Relaxed structures from a DFT study of interstitial H in amorphous InGaZnO4 (cooled at 270 K/ps)

They can include metastable forms and reference structures, such as a clean host or a free molecule. Learned potentials proposed many of the starting structures, and made any amorphous part.

A periodic cell (Ga24HIn24O96Zn24, charge -1), relaxed in HSE06:
169
Lattice="13.0612 0 0 0 13.0612 0 0 0 13.0612" pbc="T T T"
In 2.175 12.234 0.014
Ga 1.283 2.577 0.219
O 2.112 4.296 0.196
O 9.355 5.9 0.201
O 10.633 12.955 0.348
O 10.79 9.91 0.441
O 12.581 1.789 0.521
In 7.514 7.002 0.498
Ga 6.466 3.972 0.555
Ga 11.68 11.466 0.615
O 3.335 10.746 0.761
O 8.486 8.854 0.87
In 11.288 6.217 1.122
H 1.2 8.474 1.077
O 5.671 8.475 1.164
O 7.746 12.099 1.227
O 0.27 8.52 1.323
In 6.974 10.175 1.701
Ga 11.479 0.975 1.829
O 7.812 3.834 1.822
O 5.091 4.054 1.759
In 5.726 0.034 1.924
O 2.112 12.762 2.029
O 1.705 2.698 2.107
O 11.38 4.373 2.097
In 10.251 8.556 2.072
In 3.119 4.437 2.19
O 11.993 12.196 2.349
O 9.834 1.548 2.541
Zn 9.606 3.606 2.474
O 6.857 6.691 2.56
O 3.315 8.429 2.649
O 5.37 11.186 2.553
Zn 8.622 13.03 2.625
O 4.386 1.434 2.65
Ga 2.616 1.284 2.807
Ga 5.066 7.631 2.772
O 1.396 5.38 2.865
In 3.398 10.546 2.861
Zn 6.582 4.834 2.991
In 0.035 3.777 3.078
Ga 0.122 9.053 3.061
O 12.385 1.717 3.418
O 8.163 9.966 3.399
O 1.318 10.359 3.441
O 6.964 0.664 3.494
O 4.186 6.105 3.458
In 0.701 12.278 3.459
O 11.451 9.586 3.605
In 2.249 7.027 3.928
O 9.483 7.626 3.896
Zn 7.652 8.03 3.867
Zn 4.928 2.557 4.162
O 5.788 8.554 4.223
O 0.362 7.745 4.291
Zn 11.069 11.454 4.304
O 9.441 12.494 4.349
O 1.768 0.843 4.409
O 3.297 3.631 4.369
O 9.667 3.602 4.608
In 9.796 1.465 4.727
O 6.205 4.048 4.706
O 3.405 11.489 4.8
Ga 10.446 8.597 5.071
Ga 13.034 1.5 5.243
O 0.061 3.537 5.219
In 8.145 10.868 5.235
O 12.591 12.541 5.176
Ga 6.584 0.592 5.291
In 4.588 5.285 5.406
O 4.881 1.198 5.591
Zn 7.947 3.727 5.574
O 2.483 5.903 5.792
O 2.704 8.524 5.78
O 10.087 10.282 5.787
O 8.002 1.683 5.912
Zn 11.19 3.82 5.898
In 3.091 0.191 6.016
Ga 5.7 8.604 6.046
In 2.044 3.799 6.079
Zn 12.994 8.102 6.107
Ga 3.117 10.249 6.123
O 11.306 1.734 6.172
O 11.191 7.458 6.223
O 6.845 12.09 6.218
O 7.506 9.049 6.345
O 5.429 6.86 6.539
O 1.529 1.644 6.715
Zn 0.066 11.677 6.814
O 4.78 9.962 6.891
O 4.118 4.107 7.127
Ga 2.492 7.239 7.091
O 1.99 11.466 7.066
O 12.474 9.847 7.172
O 7.731 4.441 7.341
O 10.701 4.652 7.565
O 0.783 7.425 7.704
Zn 10.683 10.742 7.656
Zn 5.652 11.511 7.678
Zn 5.957 3.896 7.848
Zn 7.971 1.377 7.892
Zn 10.802 6.653 7.875
O 4.051 12.83 8.016
O 1.39 4.091 8.116
Ga 8.105 8.684 8.064
O 11.861 12.321 8.165
In 10.987 1.182 8.266
O 6.229 2.036 8.278
O 9.175 13.031 8.408
Ga 1.263 2.107 8.53
Ga 9.104 4.324 8.538
Zn 5.478 6.773 8.493
O 9.037 7.178 8.451
O 3.468 6.774 8.567
O 9.128 10.11 8.601
O 12.521 2.505 8.744
Zn 12.505 4.446 8.737
Ga 4.673 1.34 8.785
In 0.455 9.18 8.797
O 9.357 2.515 8.909
O 6.503 8.363 9.033
In 3.224 4.651 9.083
O 2.526 9.431 9.085
In 2.437 11.597 9.171
O 3.169 2.43 9.286
O 5.391 5.01 9.436
O 1.395 0.469 9.502
O 11.765 6.044 9.523
O 6.325 11.534 9.484
In 8.369 11.694 9.741
Zn 12.699 12.636 9.993
O 0.541 10.93 10.139
O 8.57 4.997 10.246
Zn 8.913 6.979 10.363
In 2.801 7.714 10.372
O 5.003 0.936 10.569
O 2.106 5.702 10.64
O 11.399 0.826 10.66
Zn 9.433 1.664 10.702
O 13.057 8.44 10.695
Zn 2.849 1.139 10.829
Ga 6.221 8.702 10.833
Zn 6.605 4.795 10.875
Ga 11.923 7.047 11.033
O 3.147 11.995 11.112
In 5.213 11.925 11.24
O 8.02 0.466 11.256
O 4.663 7.814 11.283
O 10.348 7.922 11.336
O 8.991 10.881 11.532
O 0.386 3.226 11.598
O 7.766 8.035 11.564
Ga 6.42 1.328 11.73
Ga 0.711 9.831 11.708
Ga 11.918 2.169 11.857
O 10.251 2.91 11.92
Ga 1.034 4.991 11.947
O 6.717 3.057 12.028
Zn 9.416 4.543 12.021
O 5.792 10.128 11.964
O 2.21 8.831 12.081
Ga 9.419 9.254 12.256
O 12.566 5.97 12.4
O 2.276 1.19 12.616
O 6.435 5.54 12.642
Zn 8.89 12.41 12.747
O 0.288 11.24 12.838
O 5.61 0.186 12.924
In 4.133 9.095 12.942
